Relaxed surfaces of Cu2ZnGeS4 (I-42m)

Miller indices refer to the conventional cell with roughly a = 5.3 Å, c = 10.6 Å. A slab's termination, or an adsorbate's site, needn't be the most stable one. Unless it was free, the lattice is the bulk crystal's, which may come from another functional.

A (001) slab (4 Cu, 2 Ge, 8 S and 2 Zn atoms), relaxed in r2SCAN:
16
Lattice="5.2817 0 0 0 5.2817 0 0 0 24.7617" pbc="T T F"
Cu 0 2.641 8.047
S 1.406 1.106 8.335
S 3.876 4.175 8.335
Ge 0 0 9.725
Zn 2.641 2.641 9.677
S 4.013 1.297 11.075
S 1.269 3.985 11.075
Cu 2.641 0 12.352
Cu 0 2.641 12.41
S 1.372 1.344 13.686
S 3.91 3.938 13.686
Ge 2.641 2.641 15.037
Zn 0 0 15.084
S 4.047 1.535 16.426
S 1.235 3.747 16.426
Cu 2.641 0 16.714

A (001) slab with O added as an adsorbate (8 Cu, 4 Ge, 1 O, 16 S and 4 Zn atoms), relaxed in r2SCAN with the first 18 atoms held:
33
Lattice="5.2817 5.2817 0 -5.2817 5.2817 0 0 0 24.7617" pbc="T T F"
Cu 0 2.641 6.797
Cu 0 7.923 6.797
S -1.406 4.175 7.085
S 3.876 4.175 7.085
S -3.876 6.388 7.085
S 1.406 6.388 7.085
Zn -2.641 2.641 8.427
Zn 2.641 2.641 8.427
Ge 0 0 8.475
Ge 0 5.282 8.475
S -1.269 1.297 9.825
S 1.269 3.985 9.825
S -1.269 6.579 9.825
S 1.269 9.266 9.825
Cu -2.641 5.282 11.102
Cu 2.641 5.282 11.102
Cu 0 2.641 11.16
Cu 0 7.923 11.16
S -3.806 6.698 12.318
S 3.898 3.959 12.443
S -1.501 3.851 12.478
S 1.304 6.585 12.477
O -4.164 5.621 13.446
Ge 2.641 2.703 13.762
Zn -0.123 5.236 13.814
Ge 2.454 7.906 13.928
Zn 4.819 4.983 14.326
S 1.116 3.667 15.132
S -1.425 6.694 15.152
Cu -2.935 5.215 15.28
S -1.454 1.537 15.387
S 1.057 8.805 15.479
Cu 2.45 5.238 15.56

A (001) slab with O added as an adsorbate (8 Cu, 4 Ge, 1 O, 16 S and 4 Zn atoms), relaxed in r2SCAN with the first 18 atoms held:
33
Lattice="5.2817 5.2817 0 -5.2817 5.2817 0 0 0 24.7617" pbc="T T F"
Cu 0 2.641 6.797
Cu 0 7.923 6.797
S -1.406 4.175 7.085
S 3.876 4.175 7.085
S -3.876 6.388 7.085
S 1.406 6.388 7.085
Zn -2.641 2.641 8.427
Zn 2.641 2.641 8.427
Ge 0 0 8.475
Ge 0 5.282 8.475
S -1.269 1.297 9.825
S 1.269 3.985 9.825
S -1.269 6.579 9.825
S 1.269 9.266 9.825
Cu -2.641 5.282 11.102
Cu 2.641 5.282 11.102
Cu 0 2.641 11.16
Cu 0 7.923 11.16
S -1.358 3.949 12.44
S 3.899 3.922 12.44
S -3.938 6.6 12.429
S 1.384 6.643 12.452
Ge 2.601 2.629 13.768
Ge -2.608 2.654 13.801
Zn 0.035 5.241 13.828
Zn 5.273 5.273 13.84
S -1.03 6.983 15.1
S -1.238 1.512 15.192
S 1.227 3.71 15.207
S 1.283 9.073 15.158
Cu 2.635 5.253 15.463
Cu -2.704 5.14 16.007
O -1.588 6.491 16.511

A (001) slab with O added as an adsorbate (8 Cu, 4 Ge, 1 O, 16 S and 4 Zn atoms), relaxed in r2SCAN with the first 18 atoms held:
33
Lattice="5.2817 5.2817 0 -5.2817 5.2817 0 0 0 24.7617" pbc="T T F"
Cu 0 2.641 6.797
Cu 0 7.923 6.797
S -1.406 4.175 7.085
S 3.876 4.175 7.085
S -3.876 6.388 7.085
S 1.406 6.388 7.085
Zn -2.641 2.641 8.427
Zn 2.641 2.641 8.427
Ge 0 0 8.475
Ge 0 5.282 8.475
S -1.269 1.297 9.825
S 1.269 3.985 9.825
S -1.269 6.579 9.825
S 1.269 9.266 9.825
Cu -2.641 5.282 11.102
Cu 2.641 5.282 11.102
Cu 0 2.641 11.16
Cu 0 7.923 11.16
S -1.37 3.902 12.425
S 3.909 3.937 12.438
S -3.907 6.649 12.405
S 1.32 6.604 12.499
Zn -5.266 5.287 13.791
Ge -2.572 7.86 13.829
Ge 2.655 7.896 13.809
Zn 0.181 5.038 13.856
Cu -2.098 5.468 14.87
S -3.738 4.05 15.134
S -1.239 1.492 15.18
S 1.317 3.618 15.284
S -0.804 7.13 15.315
Cu 2.696 5.194 15.539
O -1.118 7.395 16.758

A (001) slab with O added as an adsorbate (8 Cu, 4 Ge, 1 O, 16 S and 4 Zn atoms), relaxed in r2SCAN with the first 18 atoms held:
33
Lattice="5.2817 5.2817 0 -5.2817 5.2817 0 0 0 24.7617" pbc="T T F"
Cu 0 2.641 6.797
Cu 0 7.923 6.797
S -1.406 4.175 7.085
S 3.876 4.175 7.085
S -3.876 6.388 7.085
S 1.406 6.388 7.085
Zn -2.641 2.641 8.427
Zn 2.641 2.641 8.427
Ge 0 0 8.475
Ge 0 5.282 8.475
S -1.269 1.297 9.825
S 1.269 3.985 9.825
S -1.269 6.579 9.825
S 1.269 9.266 9.825
Cu -2.641 5.282 11.102
Cu 2.641 5.282 11.102
Cu 0 2.641 11.16
Cu 0 7.923 11.16
S -1.393 3.918 12.437
S 1.362 6.639 12.437
S -1.354 9.204 12.438
S -3.919 6.621 12.464
Ge 2.503 2.773 13.756
Zn 0.071 5.144 13.752
Ge 2.617 7.926 13.829
Zn 5.243 5.303 13.871
O 1.403 3.917 14.536
S -1.307 1.497 15.239
Cu 2.549 5.225 15.24
S 1.284 9.137 15.173
Cu -2.391 5.169 15.678
S -1.98 7.457 15.802
S -0.395 6.002 15.867

A (001) slab with S added as an adsorbate (8 Cu, 4 Ge, 17 S and 4 Zn atoms), relaxed in r2SCAN with the first 18 atoms held:
33
Lattice="5.2817 5.2817 0 -5.2817 5.2817 0 0 0 24.7617" pbc="T T F"
Cu 0 2.641 6.797
Cu 0 7.923 6.797
S -1.406 4.175 7.085
S 3.876 4.175 7.085
S -3.876 6.388 7.085
S 1.406 6.388 7.085
Zn -2.641 2.641 8.427
Zn 2.641 2.641 8.427
Ge 0 0 8.475
Ge 0 5.282 8.475
S -1.269 1.297 9.825
S 1.269 3.985 9.825
S -1.269 6.579 9.825
S 1.269 9.266 9.825
Cu -2.641 5.282 11.102
Cu 2.641 5.282 11.102
Cu 0 2.641 11.16
Cu 0 7.923 11.16
S -1.369 3.934 12.437
S 3.897 3.934 12.434
S -3.927 6.609 12.433
S 1.383 6.636 12.449
Ge 2.599 2.648 13.771
Ge -2.624 2.652 13.815
Zn 0.084 5.165 13.797
Zn 5.275 5.281 13.844
S -1.026 6.916 14.997
S -1.24 1.518 15.197
S 1.244 3.702 15.232
S 1.283 9.092 15.156
Cu 2.64 5.257 15.498
Cu -2.711 5.089 16.203
S -1.495 6.602 16.99

A (001) slab with S added as an adsorbate (8 Cu, 4 Ge, 17 S and 4 Zn atoms, net moment 2 μB), relaxed in r2SCAN with the first 18 atoms held:
33
Lattice="5.2817 5.2817 0 -5.2817 5.2817 0 0 0 24.7617" pbc="T T F"
Cu 0 2.641 6.797
Cu 0 7.923 6.797
S -1.406 4.175 7.085
S 3.876 4.175 7.085
S -3.876 6.388 7.085
S 1.406 6.388 7.085
Zn -2.641 2.641 8.427
Zn 2.641 2.641 8.427
Ge 0 0 8.475
Ge 0 5.282 8.475
S -1.269 1.297 9.825
S 1.269 3.985 9.825
S -1.269 6.579 9.825
S 1.269 9.266 9.825
Cu -2.641 5.282 11.102
Cu 2.641 5.282 11.102
Cu 0 2.641 11.16
Cu 0 7.923 11.16
S -1.354 3.95 12.418
S -3.928 6.612 12.411
S 1.382 6.649 12.446
S 3.896 3.911 12.452
Zn -0.001 0 13.816
Ge -2.627 2.678 13.784
Zn 0.012 5.286 13.83
Ge -2.668 7.871 13.79
S -1.321 6.711 15.148
S 1.362 9.186 15.135
S -1.246 1.524 15.156
S 1.223 3.73 15.171
Cu 2.623 5.275 15.448
Cu -2.152 4.893 16.156
S -1.071 3.978 17.679

A (001) slab with S added as an adsorbate (8 Cu, 4 Ge, 17 S and 4 Zn atoms, net moment 1.9 μB), relaxed in r2SCAN with the first 18 atoms held:
33
Lattice="5.2817 5.2817 0 -5.2817 5.2817 0 0 0 24.7617" pbc="T T F"
Cu 0 2.641 6.797
Cu 0 7.923 6.797
S -1.406 4.175 7.085
S 3.876 4.175 7.085
S -3.876 6.388 7.085
S 1.406 6.388 7.085
Zn -2.641 2.641 8.427
Zn 2.641 2.641 8.427
Ge 0 0 8.475
Ge 0 5.282 8.475
S -1.269 1.297 9.825
S 1.269 3.985 9.825
S -1.269 6.579 9.825
S 1.269 9.266 9.825
Cu -2.641 5.282 11.102
Cu 2.641 5.282 11.102
Cu 0 2.641 11.16
Cu 0 7.923 11.16
S -1.347 3.956 12.411
S -3.935 6.607 12.411
S 3.895 3.909 12.451
S 1.387 6.655 12.451
Ge -2.627 2.705 13.783
Zn 0.024 5.267 13.826
Zn 5.259 5.295 13.826
Ge -2.654 7.857 13.783
S -1.33 6.665 15.132
S 1.331 9.181 15.132
S -1.255 1.559 15.166
S 1.254 3.72 15.166
Cu 2.639 5.282 15.429
Cu -2.626 5.272 16.357
S -2.601 5.254 18.425

A (001) slab with S added as an adsorbate (8 Cu, 4 Ge, 17 S and 4 Zn atoms, net moment 2 μB), relaxed in r2SCAN with the first 18 atoms held:
33
Lattice="5.2817 5.2817 0 -5.2817 5.2817 0 0 0 24.7617" pbc="T T F"
Cu 0 2.641 6.797
Cu 0 7.923 6.797
S -1.406 4.175 7.085
S 3.876 4.175 7.085
S -3.876 6.388 7.085
S 1.406 6.388 7.085
Zn -2.641 2.641 8.427
Zn 2.641 2.641 8.427
Ge 0 0 8.475
Ge 0 5.282 8.475
S -1.269 1.297 9.825
S 1.269 3.985 9.825
S -1.269 6.579 9.825
S 1.269 9.266 9.825
Cu -2.641 5.282 11.102
Cu 2.641 5.282 11.102
Cu 0 2.641 11.16
Cu 0 7.923 11.16
S -1.334 3.987 12.403
S 1.332 6.576 12.405
S 1.42 1.438 12.465
S -1.416 9.129 12.464
Zn 0.001 0.003 13.615
Ge -2.642 2.642 13.622
Zn 0 5.279 13.946
Ge 2.644 2.644 14
S -1.122 1.592 14.89
S 1.126 8.98 14.893
S -1.516 6.425 15.35
S 1.521 4.145 15.352
Cu -2.502 4.47 16.163
Cu 2.505 6.105 16.161
S -2.628 2.646 17.406

A (001) slab (8 Cu, 4 Ge, 16 S and 4 Zn atoms), relaxed in r2SCAN with the first 18 atoms held:
32
Lattice="5.2817 5.2817 0 -5.2817 5.2817 0 0 0 24.7617" pbc="T T F"
Cu 0 2.641 6.797
Cu 0 7.923 6.797
S -1.406 4.175 7.085
S 3.876 4.175 7.085
S -3.876 6.388 7.085
S 1.406 6.388 7.085
Zn -2.641 2.641 8.427
Zn 2.641 2.641 8.427
Ge 0 0 8.475
Ge 0 5.282 8.475
S -1.269 1.297 9.825
S 1.269 3.985 9.825
S -1.269 6.579 9.825
S 1.269 9.266 9.825
Cu -2.641 5.282 11.102
Cu 2.641 5.282 11.102
Cu 0 2.641 11.16
Cu 0 7.923 11.16
S -1.372 3.938 12.435
S 3.909 3.937 12.435
S -3.91 6.626 12.435
S 1.373 6.627 12.435
Zn 0 0.001 13.83
Ge -2.64 2.642 13.786
Ge 2.64 2.641 13.786
Zn 0 5.282 13.83
S -1.234 1.537 15.175
S 1.234 3.746 15.175
S -1.233 6.818 15.174
S 1.234 9.029 15.174
Cu -2.64 5.283 15.454
Cu 2.641 5.282 15.454
